Relaxed structures from a DFT study of interstitial Al inside the layer in free-standing monolayer 2H-WSe2

They can include metastable forms and reference structures, such as a clean host or a free molecule. Learned potentials proposed many of the starting structures, and made any amorphous part.

A slab (AlSe72W36, charge +1, net moment 2 μB), relaxed in r2SCAN+rVV10:
109
Lattice="19.7951 0 0 -9.8975 17.143 0 0 0 19" pbc="T T F"
Se 9.898 1.904 7.647
Se 8.248 4.761 7.647
Se 11.548 4.761 7.647
Se 0.001 1.945 7.712
Se 3.281 1.884 7.747
Se 6.588 1.898 7.675
Se 13.208 1.898 7.674
Se 16.515 1.884 7.747
Se -1.651 4.755 7.704
Se 1.652 4.755 7.704
Se 4.946 4.757 7.664
Se 14.85 4.758 7.664
Se -3.297 7.62 7.661
Se 0 7.615 7.665
Se 3.298 7.62 7.661
Se 6.601 7.623 7.664
Se 9.898 7.631 7.675
Se 13.195 7.623 7.664
Se -4.955 10.478 7.704
Se -1.652 10.477 7.665
Se 1.653 10.477 7.664
Se 4.956 10.478 7.704
Se 8.257 10.502 7.747
Se 11.539 10.502 7.747
Se -6.562 13.312 7.712
Se -3.304 13.337 7.704
Se 0 13.33 7.661
Se 3.305 13.337 7.704
Se 6.564 13.312 7.712
Se -4.975 16.184 7.747
Se -1.654 16.189 7.664
Se 1.655 16.19 7.664
Se 4.976 16.184 7.747
Se 9.898 13.385 7.986
Se -8.292 16.164 7.986
Se 8.294 16.164 7.986
W 9.898 0.005 9.321
W 8.254 2.86 9.318
W 11.542 2.86 9.318
W 3.312 5.729 9.338
W 6.604 5.711 9.321
W 9.898 5.708 9.318
W 13.193 5.711 9.321
W 16.484 5.729 9.338
W -1.646 8.572 9.329
W 1.648 8.572 9.329
W 4.943 8.552 9.338
W 14.854 8.552 9.338
W 0.001 11.425 9.329
W -1.629 14.289 9.338
W 1.631 14.289 9.338
W 6.621 -0.001 9.355
W 13.175 -0.001 9.354
W -1.635 2.887 9.42
W 1.635 2.887 9.42
W 4.96 2.876 9.355
W 14.836 2.876 9.354
W 0 5.734 9.353
W 8.237 8.552 9.355
W 11.559 8.552 9.355
W -6.564 11.425 9.42
W -3.281 11.418 9.353
W 3.282 11.418 9.353
W 6.565 11.426 9.42
W -4.929 14.257 9.42
W 4.93 14.257 9.419
W 3.362 0.035 9.46
W 16.434 0.035 9.459
W 9.898 11.356 9.46
W 0 0.312 9.56
W -7.976 14.128 9.559
W 7.977 14.129 9.559
Al 9.899 15.237 10.73
Se 6.627 1.92 11.004
Se 9.898 1.911 10.984
Se 13.169 1.92 11.004
Se -1.669 4.831 11.03
Se 1.67 4.831 11.03
Se 4.967 4.785 11.005
Se 8.254 4.758 10.984
Se 11.542 4.758 10.984
Se 14.829 4.785 11.005
Se -3.291 7.623 11.004
Se 0.001 7.639 11.005
Se 3.292 7.623 11.004
Se 6.587 7.591 11.005
Se 9.898 7.586 11.004
Se 13.209 7.591 11.005
Se -4.898 10.423 11.03
Se 4.899 10.424 11.03
Se -1.631 10.465 11.005
Se 1.632 10.465 11.005
Se -3.228 13.315 11.03
Se 0.001 13.324 11.004
Se 3.23 13.316 11.03
Se -1.619 16.194 11.005
Se 1.62 16.194 11.005
Se 3.35 1.986 11.07
Se 16.446 1.986 11.07
Se 8.202 10.391 11.07
Se 11.594 10.391 11.07
Se -4.852 16.192 11.07
Se 4.853 16.192 11.07
Se 0 2.126 11.222
Se -6.406 13.222 11.222
Se 6.407 13.222 11.222
Se 9.898 13.045 11.353
Se -7.998 16.334 11.353
Se 7.999 16.334 11.351

A slab (AlSe72W36, charge +2, net moment 1 μB), relaxed in HSE06:
109
Lattice="19.7233 0 0 -9.8616 17.0809 0 0 0 19" pbc="T T F"
Se -1.663 5.045 7.72
Se 4.769 16.026 7.746
Se 6.561 1.894 7.837
Se 9.861 1.891 7.832
Se 13.166 1.885 7.844
Se -0.016 2.195 7.816
Se 4.928 4.733 7.836
Se 8.216 4.724 7.84
Se 11.51 4.723 7.84
Se 14.802 4.749 7.839
Se 1.65 4.892 7.806
Se 9.862 7.549 7.831
Se 3.307 7.621 7.839
Se 6.578 7.563 7.831
Se 13.149 7.568 7.832
Se -3.309 7.677 7.828
Se 0.018 7.708 7.826
Se -4.913 10.422 7.82
Se 4.93 10.415 7.829
Se 8.212 10.375 7.839
Se 11.521 10.37 7.836
Se -1.638 10.474 7.828
Se 1.644 10.464 7.824
Se -6.507 13.178 7.814
Se 3.254 13.241 7.834
Se 6.551 13.223 7.832
Se 9.877 13.157 7.819
Se -3.268 13.27 7.835
Se -0.005 13.288 7.827
Se -8.02 15.979 7.788
Se -4.853 16.086 7.805
Se -1.643 16.128 7.837
Se 1.601 16.12 7.835
Se 8.107 16.061 7.841
Se 3.22 1.871 7.884
Se 16.532 1.875 7.909
W 9.846 0.001 9.501
W 18.395 0.912 9.501
W 4.92 2.841 9.502
W 8.215 2.826 9.502
W 11.509 2.824 9.501
W 14.805 2.856 9.5
W 1.638 3.07 9.501
W -1.61 3.387 9.5
W 3.297 5.721 9.501
W 6.566 5.676 9.502
W 9.863 5.666 9.501
W 13.159 5.679 9.5
W -3.301 5.799 9.5
W -0.001 5.835 9.5
W 4.953 8.535 9.501
W 8.22 8.487 9.501
W 11.505 8.488 9.501
W -1.646 8.601 9.5
W 1.663 8.597 9.501
W 14.776 8.559 9.5
W 6.563 11.339 9.502
W 9.87 11.301 9.502
W 13.185 11.318 9.501
W -3.285 11.381 9.501
W 0.004 11.405 9.501
W 3.284 11.363 9.501
W 11.578 14.008 9.502
W 8.224 14.075 9.502
W -4.908 14.205 9.502
W -1.636 14.228 9.501
W 1.624 14.219 9.501
W 4.881 14.187 9.501
Al 10.096 16.081 9.504
W 6.27 16.847 9.501
W -6.437 16.981 9.502
W 3.251 17.044 9.501
W -3.288 17.07 9.502
Se 3.219 1.871 11.12
Se 16.532 1.876 11.092
Se 6.561 1.894 11.166
Se 9.861 1.891 11.171
Se 13.166 1.886 11.157
Se -0.017 2.195 11.185
Se 4.928 4.733 11.167
Se 8.216 4.724 11.163
Se 11.511 4.723 11.162
Se 14.803 4.749 11.161
Se 1.649 4.892 11.196
Se 9.863 7.549 11.171
Se 3.306 7.622 11.164
Se 6.578 7.563 11.172
Se 13.149 7.567 11.169
Se -3.309 7.676 11.172
Se 0.018 7.708 11.175
Se -4.913 10.421 11.182
Se 4.93 10.415 11.174
Se 8.212 10.375 11.165
Se 11.521 10.37 11.167
Se -1.639 10.473 11.174
Se 1.644 10.464 11.178
Se -6.507 13.177 11.19
Se 3.254 13.241 11.169
Se 6.55 13.223 11.171
Se 9.877 13.156 11.185
Se -3.268 13.269 11.168
Se -0.005 13.288 11.175
Se -8.019 15.978 11.217
Se -4.852 16.085 11.199
Se -1.642 16.128 11.166
Se 1.601 16.12 11.167
Se 8.106 16.061 11.162
Se -1.664 5.045 11.28
Se 4.769 16.026 11.256

A slab (AlSe72W36, charge +1), relaxed in HSE06:
109
Lattice="19.7233 0 0 -9.8616 17.0809 0 0 0 19" pbc="T T F"
Se -1.674 5.081 7.723
Se -8.006 15.915 7.727
Se 6.537 1.886 7.846
Se 9.855 1.888 7.834
Se 13.176 1.887 7.845
Se -0.069 2.24 7.75
Se 4.902 4.718 7.836
Se 8.203 4.714 7.838
Se 11.506 4.718 7.842
Se 14.806 4.75 7.84
Se 9.857 7.541 7.833
Se 3.297 7.617 7.831
Se 6.568 7.551 7.837
Se 13.149 7.564 7.833
Se -3.305 7.693 7.831
Se 0.024 7.728 7.816
Se -4.908 10.422 7.82
Se 4.939 10.417 7.832
Se 8.214 10.371 7.838
Se 11.522 10.361 7.836
Se -1.631 10.485 7.826
Se 1.655 10.474 7.828
Se -6.499 13.162 7.813
Se 6.576 13.236 7.837
Se 9.89 13.154 7.822
Se -3.26 13.271 7.832
Se 0.006 13.296 7.828
Se 3.271 13.25 7.831
Se 4.802 16.034 7.754
Se -4.876 16.077 7.822
Se -1.643 16.127 7.833
Se 1.616 16.125 7.839
Se 3.205 1.827 7.865
Se 16.547 1.875 7.918
Se 1.626 4.847 7.864
Se 8.175 16.077 7.85
W 18.45 0.949 9.501
W 4.87 2.821 9.5
W 8.205 2.823 9.5
W 11.511 2.819 9.5
W 1.572 2.922 9.5
W 14.819 2.854 9.5
W -1.591 3.408 9.5
W 3.297 5.732 9.5
W 6.554 5.655 9.5
W 9.852 5.657 9.5
W 13.158 5.676 9.5
W -3.307 5.816 9.5
W -0.036 5.881 9.5
W 4.939 8.531 9.5
W 8.216 8.482 9.501
W 11.504 8.48 9.5
W -1.633 8.617 9.5
W 1.666 8.6 9.5
W 14.777 8.562 9.5
W 6.575 11.343 9.501
W 9.874 11.294 9.501
W 13.187 11.307 9.5
W -3.278 11.385 9.5
W 0.01 11.415 9.5
W 3.297 11.374 9.5
W 11.592 13.996 9.5
W 8.26 14.097 9.501
W -4.905 14.184 9.5
W -1.631 14.233 9.5
W 1.641 14.222 9.5
W 4.896 14.194 9.5
Al 10.203 16.161 9.5
W 6.329 16.845 9.5
W -6.484 16.989 9.5
W 3.272 17.049 9.5
W -3.288 17.057 9.5
W -0.016 17.079 9.5
Se 3.205 1.827 11.136
Se 16.547 1.876 11.082
Se 1.626 4.848 11.137
Se 6.538 1.886 11.154
Se 9.856 1.888 11.166
Se 13.176 1.887 11.155
Se 4.902 4.718 11.164
Se 8.203 4.714 11.163
Se 11.506 4.718 11.158
Se 14.806 4.75 11.159
Se 9.857 7.541 11.168
Se 3.297 7.618 11.169
Se 6.568 7.551 11.164
Se 13.15 7.563 11.167
Se -3.305 7.693 11.169
Se 0.024 7.728 11.184
Se -4.908 10.422 11.18
Se 4.939 10.417 11.169
Se 8.214 10.371 11.163
Se 11.522 10.361 11.165
Se -1.631 10.485 11.174
Se 1.654 10.474 11.172
Se -6.499 13.162 11.187
Se 6.575 13.236 11.164
Se 9.89 13.154 11.179
Se -3.26 13.271 11.168
Se 0.005 13.296 11.172
Se 3.271 13.25 11.169
Se 4.802 16.034 11.246
Se -4.876 16.077 11.178
Se -1.644 16.127 11.167
Se 1.616 16.125 11.161
Se 8.174 16.077 11.151
Se -0.07 2.24 11.251
Se -1.675 5.081 11.277
Se -8.007 15.916 11.273

A slab (AlSe72W36, charge +1), relaxed in HSE06:
109
Lattice="19.7233 0 0 -9.8616 17.0809 0 0 0 19" pbc="T T F"
Se -1.659 5.041 7.725
Se 4.765 16.023 7.746
Se 6.563 1.892 7.84
Se 9.859 1.89 7.834
Se 13.166 1.884 7.844
Se -0.019 2.172 7.812
Se 4.925 4.737 7.838
Se 8.215 4.723 7.837
Se 11.511 4.722 7.841
Se 14.806 4.747 7.841
Se 1.647 4.865 7.826
Se 3.302 7.62 7.832
Se 6.575 7.562 7.834
Se 9.862 7.55 7.833
Se 13.151 7.567 7.832
Se -3.304 7.675 7.83
Se 0.021 7.706 7.825
Se -4.913 10.423 7.822
Se 4.928 10.413 7.83
Se 8.212 10.378 7.838
Se 11.521 10.372 7.837
Se -1.639 10.474 7.827
Se 1.643 10.463 7.826
Se -6.507 13.182 7.811
Se 3.252 13.24 7.832
Se 6.548 13.221 7.83
Se 9.881 13.164 7.823
Se -3.271 13.273 7.835
Se -0.008 13.288 7.828
Se -8.035 15.979 7.765
Se -4.875 16.093 7.819
Se -1.647 16.126 7.832
Se 1.597 16.119 7.836
Se 8.106 16.052 7.845
Se 3.249 1.877 7.865
Se 16.531 1.873 7.91
W 18.39 0.9 9.5
W 4.917 2.84 9.501
W 8.216 2.831 9.501
W 11.511 2.822 9.5
W 14.806 2.852 9.5
W 1.663 3.005 9.501
W -1.597 3.372 9.5
W 3.298 5.736 9.501
W 6.571 5.673 9.501
W 9.861 5.665 9.5
W 13.161 5.679 9.5
W -3.298 5.798 9.5
W -0.009 5.842 9.5
W 4.943 8.533 9.5
W 8.219 8.491 9.5
W 11.508 8.488 9.5
W -1.64 8.602 9.5
W 1.665 8.593 9.5
W 14.779 8.558 9.5
W 6.562 11.339 9.5
W 9.869 11.303 9.5
W 13.184 11.323 9.5
W -3.283 11.383 9.5
W 0.001 11.405 9.5
W 3.283 11.364 9.5
W 11.588 14.015 9.5
W 8.218 14.075 9.5
W -4.914 14.199 9.501
W -1.639 14.232 9.5
W 1.624 14.218 9.5
W 4.877 14.184 9.5
Al 10.121 16.099 9.5
W 6.267 16.843 9.5
W -6.466 17.022 9.501
W 3.247 17.043 9.5
W -3.28 17.065 9.501
W -0.023 17.078 9.5
Se 3.249 1.877 11.137
Se 16.53 1.873 11.089
Se 6.564 1.892 11.162
Se 9.86 1.89 11.166
Se 13.167 1.884 11.156
Se -0.02 2.171 11.188
Se 4.925 4.737 11.163
Se 8.215 4.724 11.164
Se 11.511 4.722 11.159
Se 14.806 4.747 11.159
Se 1.647 4.865 11.175
Se 3.302 7.621 11.169
Se 6.576 7.562 11.167
Se 9.862 7.55 11.168
Se 13.151 7.567 11.167
Se -3.305 7.675 11.17
Se 0.021 7.706 11.176
Se -4.913 10.423 11.178
Se 4.928 10.414 11.171
Se 8.212 10.378 11.163
Se 11.521 10.372 11.164
Se -1.639 10.474 11.173
Se 1.643 10.463 11.174
Se -6.507 13.181 11.19
Se 3.252 13.24 11.168
Se 6.547 13.222 11.17
Se 9.881 13.164 11.177
Se -3.271 13.273 11.165
Se -0.007 13.288 11.172
Se -8.036 15.979 11.236
Se -4.875 16.093 11.183
Se -1.647 16.126 11.169
Se 1.597 16.119 11.164
Se 8.106 16.052 11.155
Se -1.659 5.041 11.275
Se 4.765 16.023 11.254

A slab (AlSe72W36, charge -1), relaxed in r2SCAN+rVV10:
109
Lattice="19.7951 0 0 -9.8975 17.143 0 0 0 19" pbc="T T F"
Se -1.653 5.011 7.728
Se -8.026 16.062 7.716
Se 4.737 16.067 7.733
Se 3.317 1.904 7.843
Se 6.612 1.9 7.835
Se 9.9 1.898 7.833
Se 13.209 1.886 7.841
Se 11.557 4.745 7.841
Se 1.654 4.844 7.826
Se 4.952 4.764 7.842
Se 8.253 4.752 7.834
Se 14.865 4.752 7.841
Se 3.31 7.639 7.828
Se 6.603 7.604 7.834
Se 9.9 7.597 7.833
Se 13.201 7.601 7.832
Se -3.312 7.682 7.83
Se 0.019 7.707 7.824
Se 8.244 10.448 7.839
Se 11.558 10.437 7.835
Se -4.934 10.463 7.823
Se -1.65 10.496 7.824
Se 1.639 10.484 7.824
Se 4.939 10.453 7.828
Se -6.537 13.253 7.816
Se -3.284 13.318 7.83
Se -0.019 13.322 7.825
Se 3.237 13.273 7.824
Se 6.546 13.283 7.835
Se 9.913 13.275 7.834
Se 8.078 16.085 7.837
Se -4.881 16.163 7.826
Se -1.649 16.176 7.824
Se 1.584 16.166 7.83
Se 16.576 1.863 7.895
Se 0.017 2.087 7.853
W 18.395 0.824 9.5
W 4.962 2.849 9.5
W 11.555 2.835 9.5
W 14.86 2.846 9.5
W 8.259 2.851 9.5
W 1.739 2.964 9.5
W -1.592 3.325 9.5
W 6.607 5.706 9.5
W 9.902 5.698 9.5
W 13.213 5.702 9.5
W -3.297 5.795 9.5
W -0.014 5.836 9.5
W 3.301 5.756 9.5
W 8.252 8.547 9.5
W 11.552 8.539 9.5
W -4.958 8.585 9.5
W -1.645 8.618 9.5
W 1.668 8.608 9.5
W 4.954 8.565 9.5
W -6.568 11.379 9.5
W -3.293 11.421 9.5
W -0.007 11.432 9.5
W 3.28 11.396 9.5
W 6.573 11.391 9.5
W 9.908 11.386 9.5
W -8.159 14.137 9.5
W 4.844 14.233 9.5
W 8.227 14.155 9.5
W -4.921 14.252 9.5
W -1.647 14.277 9.5
W 1.613 14.256 9.5
Al -9.445 16.446 9.5
W 6.227 16.879 9.5
W -6.476 17.132 9.5
W -3.266 17.125 9.5
W -0.028 17.133 9.5
W 3.229 17.095 9.5
Se 16.576 1.863 11.105
Se 0.017 2.087 11.147
Se 3.316 1.904 11.157
Se 6.612 1.9 11.164
Se 9.901 1.898 11.167
Se 13.21 1.886 11.158
Se 11.557 4.745 11.159
Se 1.654 4.844 11.174
Se 4.952 4.764 11.158
Se 8.253 4.752 11.166
Se 14.865 4.752 11.159
Se 3.31 7.639 11.172
Se 6.603 7.604 11.166
Se 9.9 7.597 11.167
Se 13.201 7.601 11.168
Se -3.312 7.681 11.17
Se 0.019 7.707 11.176
Se 8.244 10.448 11.161
Se 11.558 10.437 11.165
Se -4.934 10.463 11.176
Se -1.65 10.496 11.176
Se 1.639 10.484 11.176
Se 4.939 10.453 11.172
Se -6.537 13.253 11.184
Se -3.283 13.318 11.17
Se -0.019 13.322 11.175
Se 3.237 13.273 11.176
Se 6.546 13.283 11.165
Se 9.913 13.275 11.166
Se 8.078 16.085 11.163
Se -4.881 16.163 11.174
Se -1.649 16.176 11.175
Se 1.584 16.166 11.169
Se -1.653 5.011 11.272
Se -8.026 16.062 11.284
Se 4.737 16.067 11.267

A slab (AlSe72W36, charge -1), relaxed in r2SCAN+rVV10:
109
Lattice="19.7951 0 0 -9.8975 17.143 0 0 0 19" pbc="T T F"
Se 0.001 2.107 7.698
Se -6.421 13.23 7.698
Se 6.422 13.23 7.698
Se 3.293 1.93 7.843
Se 6.595 1.901 7.842
Se 9.898 1.905 7.836
Se 13.201 1.901 7.842
Se 16.503 1.93 7.842
Se -1.662 4.818 7.835
Se 1.663 4.818 7.835
Se 4.954 4.768 7.832
Se 8.25 4.759 7.836
Se 11.546 4.759 7.836
Se 14.842 4.768 7.832
Se -3.29 7.623 7.827
Se 0 7.635 7.827
Se 3.291 7.623 7.827
Se 6.594 7.61 7.832
Se 9.898 7.622 7.842
Se 13.202 7.61 7.832
Se -4.904 10.434 7.835
Se 4.905 10.435 7.835
Se -1.634 10.466 7.828
Se 1.634 10.466 7.827
Se 8.222 10.467 7.842
Se 11.574 10.467 7.843
Se -3.242 13.314 7.836
Se 0 13.322 7.827
Se 3.243 13.314 7.835
Se -4.928 16.17 7.843
Se -1.64 16.189 7.833
Se 1.641 16.189 7.833
Se 4.929 16.17 7.842
Se 9.897 13.29 7.884
Se -8.211 16.21 7.884
Se 8.212 16.21 7.885
W 3.339 0.021 9.5
W 9.898 0 9.501
W 16.457 0.021 9.5
W 0.001 0.447 9.499
W -1.612 2.927 9.5
W 1.613 2.927 9.5
W 4.947 2.874 9.5
W 8.249 2.856 9.501
W 11.547 2.856 9.501
W 14.849 2.874 9.5
W -3.312 5.74 9.5
W 3.313 5.74 9.5
W 6.6 5.712 9.5
W 9.898 5.712 9.501
W 13.196 5.712 9.501
W 0 5.754 9.5
W -4.932 8.545 9.501
W 4.933 8.545 9.5
W -1.643 8.573 9.501
W 1.644 8.573 9.501
W 8.231 8.563 9.5
W 11.565 8.563 9.5
W -6.517 11.423 9.5
W -3.263 11.406 9.501
W 0 11.42 9.501
W 3.264 11.407 9.5
W 6.519 11.423 9.5
W 9.898 11.381 9.5
W -7.859 14.06 9.5
W 7.86 14.061 9.5
W -4.905 14.217 9.501
W 4.905 14.216 9.5
W -1.619 14.282 9.501
W 1.62 14.282 9.501
Al 9.898 15.237 9.499
W -3.284 17.13 9.501
W 3.285 17.13 9.5
Se 9.897 13.29 11.115
Se -8.211 16.21 11.115
Se 8.213 16.21 11.114
Se 3.293 1.93 11.158
Se 6.595 1.901 11.159
Se 9.898 1.905 11.165
Se 13.201 1.901 11.159
Se 16.503 1.93 11.158
Se -1.662 4.818 11.166
Se 1.663 4.818 11.166
Se 4.954 4.768 11.169
Se 8.25 4.759 11.165
Se 11.546 4.759 11.165
Se 14.842 4.768 11.169
Se -3.29 7.622 11.174
Se 0 7.635 11.174
Se 3.291 7.623 11.174
Se 6.594 7.61 11.168
Se 9.898 7.622 11.159
Se 13.202 7.61 11.169
Se -4.905 10.434 11.166
Se 4.906 10.435 11.165
Se -1.634 10.466 11.174
Se 1.635 10.466 11.174
Se 8.222 10.467 11.158
Se 11.574 10.467 11.158
Se -3.242 13.314 11.166
Se 0 13.322 11.174
Se 3.243 13.314 11.166
Se -4.928 16.17 11.158
Se -1.64 16.189 11.169
Se 1.641 16.189 11.169
Se 4.929 16.17 11.157
Se 0 2.107 11.302
Se -6.422 13.23 11.302
Se 6.423 13.23 11.301

A slab (AlSe72W36, charge -1, net moment 2 μB), relaxed in r2SCAN+rVV10:
109
Lattice="19.7951 0 0 -9.8975 17.143 0 0 0 19" pbc="T T F"
Se -1.662 5.045 7.727
Se -8.022 16.027 7.726
Se 4.768 16.08 7.735
Se 6.582 1.893 7.837
Se 9.894 1.899 7.831
Se 13.213 1.892 7.843
Se 0.003 2.155 7.842
Se 8.24 4.743 7.839
Se 11.553 4.743 7.841
Se 4.932 4.75 7.84
Se 14.868 4.761 7.843
Se 1.651 4.921 7.776
Se 6.6 7.598 7.833
Se 9.898 7.587 7.832
Se 13.201 7.598 7.832
Se -3.311 7.701 7.826
Se 0.019 7.732 7.827
Se 3.318 7.658 7.832
Se 8.248 10.437 7.838
Se 11.565 10.425 7.835
Se -4.926 10.462 7.821
Se -1.637 10.51 7.822
Se 1.652 10.501 7.822
Se 4.953 10.465 7.826
Se -6.523 13.237 7.817
Se 9.924 13.249 7.825
Se -3.268 13.311 7.829
Se -0.003 13.332 7.823
Se 3.258 13.288 7.826
Se 6.572 13.293 7.838
Se -4.841 16.127 7.778
Se 8.118 16.105 7.836
Se -1.638 16.18 7.83
Se 1.603 16.175 7.831
Se 3.228 1.861 7.903
Se 16.584 1.876 7.899
W 18.431 0.861 9.5
W 4.936 2.844 9.5
W 8.242 2.838 9.5
W 11.55 2.836 9.5
W 14.863 2.854 9.5
W 1.657 3.122 9.5
W -1.607 3.359 9.5
W 6.588 5.7 9.5
W 9.897 5.692 9.5
W 13.211 5.702 9.5
W -3.297 5.824 9.5
W 3.293 5.766 9.5
W -0.005 5.859 9.5
W 8.251 8.536 9.5
W 11.551 8.531 9.5
W -4.957 8.589 9.5
W -1.647 8.638 9.5
W 1.672 8.63 9.5
W 4.965 8.579 9.5
W -6.557 11.367 9.5
W -3.283 11.419 9.5
W 0.006 11.445 9.5
W 3.295 11.409 9.5
W 6.588 11.396 9.5
W 9.913 11.37 9.5
W 11.637 14.101 9.5
W 4.87 14.246 9.5
W 8.263 14.158 9.5
W -4.901 14.25 9.5
W -1.634 14.276 9.5
W 1.629 14.267 9.5
Al 10.302 16.367 9.5
W 6.263 16.894 9.5
W -6.408 16.996 9.5
W -3.28 17.115 9.5
W -0.014 17.14 9.5
W 3.251 17.1 9.5
Se 3.228 1.861 11.097
Se 16.584 1.876 11.102
Se 6.582 1.893 11.163
Se 9.894 1.899 11.168
Se 13.213 1.892 11.158
Se 0.004 2.155 11.159
Se 8.24 4.743 11.161
Se 11.553 4.743 11.159
Se 4.932 4.751 11.16
Se 14.868 4.761 11.158
Se 1.651 4.922 11.224
Se 6.6 7.598 11.167
Se 9.898 7.588 11.168
Se 13.201 7.598 11.168
Se -3.311 7.701 11.174
Se 0.019 7.732 11.173
Se 3.318 7.658 11.168
Se 8.248 10.437 11.161
Se 11.565 10.425 11.165
Se -4.926 10.462 11.179
Se -1.637 10.51 11.178
Se 1.652 10.501 11.178
Se 4.952 10.465 11.173
Se -6.522 13.237 11.183
Se 9.924 13.249 11.175
Se -3.268 13.311 11.171
Se -0.003 13.332 11.176
Se 3.258 13.287 11.174
Se 6.572 13.293 11.163
Se -4.841 16.127 11.222
Se 8.118 16.105 11.165
Se -1.638 16.18 11.169
Se 1.602 16.175 11.169
Se -1.662 5.045 11.273
Se -8.021 16.027 11.274
Se 4.767 16.08 11.265

A slab (AlSe72W36, charge -1), relaxed in HSE06:
109
Lattice="19.7233 0 0 -9.8616 17.0809 0 0 0 19" pbc="T T F"
Se 0.001 2.11 7.71
Se -6.39 13.179 7.71
Se 6.392 13.179 7.71
Se 3.283 1.927 7.846
Se 6.573 1.896 7.845
Se 9.863 1.9 7.839
Se 13.153 1.896 7.845
Se 16.442 1.927 7.846
Se 8.221 4.744 7.839
Se 11.504 4.744 7.839
Se -1.656 4.807 7.836
Se 1.658 4.807 7.837
Se 4.937 4.754 7.835
Se 14.789 4.754 7.835
Se -3.277 7.597 7.83
Se 0.001 7.611 7.83
Se 3.28 7.597 7.83
Se 6.57 7.583 7.835
Se 9.863 7.595 7.845
Se 13.155 7.583 7.835
Se -4.882 10.396 7.836
Se -1.626 10.429 7.83
Se 1.628 10.429 7.83
Se 4.885 10.396 7.837
Se 8.192 10.429 7.846
Se 11.534 10.429 7.846
Se -3.226 13.266 7.836
Se 0.001 13.275 7.83
Se 3.228 13.266 7.836
Se -4.907 16.113 7.846
Se -1.632 16.132 7.835
Se 1.635 16.132 7.835
Se 4.91 16.113 7.846
Se 9.862 13.241 7.892
Se -8.179 16.154 7.892
Se 8.181 16.154 7.892
W 3.333 0.026 9.5
W 9.863 0.003 9.5
W 16.393 0.026 9.5
W 0.002 0.445 9.5
W 8.221 2.848 9.5
W 11.505 2.848 9.5
W -1.613 2.927 9.5
W 1.616 2.927 9.5
W 4.93 2.867 9.5
W 14.796 2.867 9.5
W -3.3 5.721 9.5
W 0.001 5.737 9.5
W 3.302 5.721 9.5
W 6.578 5.693 9.5
W 9.863 5.692 9.5
W 13.148 5.693 9.5
W -4.913 8.515 9.5
W -1.636 8.544 9.5
W 1.639 8.544 9.5
W 4.915 8.515 9.5
W 8.201 8.533 9.5
W 11.524 8.533 9.5
W 9.863 11.336 9.5
W -6.49 11.373 9.5
W -3.249 11.366 9.5
W 0.001 11.38 9.5
W 3.251 11.366 9.5
W 6.492 11.373 9.5
W -7.832 14.012 9.5
W 7.834 14.013 9.5
W -4.875 14.169 9.5
W -1.612 14.232 9.5
W 1.614 14.232 9.5
W 4.878 14.169 9.5
Al 9.863 15.183 9.5
W -3.27 17.07 9.5
W 3.272 17.07 9.5
Se 9.862 13.241 11.108
Se -8.178 16.154 11.108
Se 8.181 16.154 11.108
Se 3.283 1.927 11.154
Se 6.573 1.896 11.155
Se 9.863 1.9 11.161
Se 13.153 1.896 11.155
Se 16.442 1.927 11.154
Se 8.221 4.744 11.161
Se 11.504 4.744 11.161
Se -1.656 4.807 11.163
Se 1.658 4.807 11.163
Se 4.937 4.754 11.165
Se 14.789 4.754 11.165
Se -3.277 7.597 11.17
Se 0.001 7.611 11.17
Se 3.28 7.597 11.17
Se 6.57 7.583 11.165
Se 9.863 7.595 11.155
Se 13.155 7.583 11.165
Se -4.882 10.396 11.163
Se -1.626 10.429 11.17
Se 1.628 10.429 11.17
Se 4.885 10.396 11.163
Se 8.192 10.429 11.154
Se 11.534 10.429 11.154
Se -3.226 13.266 11.163
Se 0.001 13.275 11.17
Se 3.228 13.266 11.163
Se -4.907 16.113 11.154
Se -1.632 16.132 11.165
Se 1.635 16.132 11.165
Se 4.91 16.113 11.154
Se 0.001 2.11 11.29
Se -6.39 13.179 11.29
Se 6.392 13.179 11.29
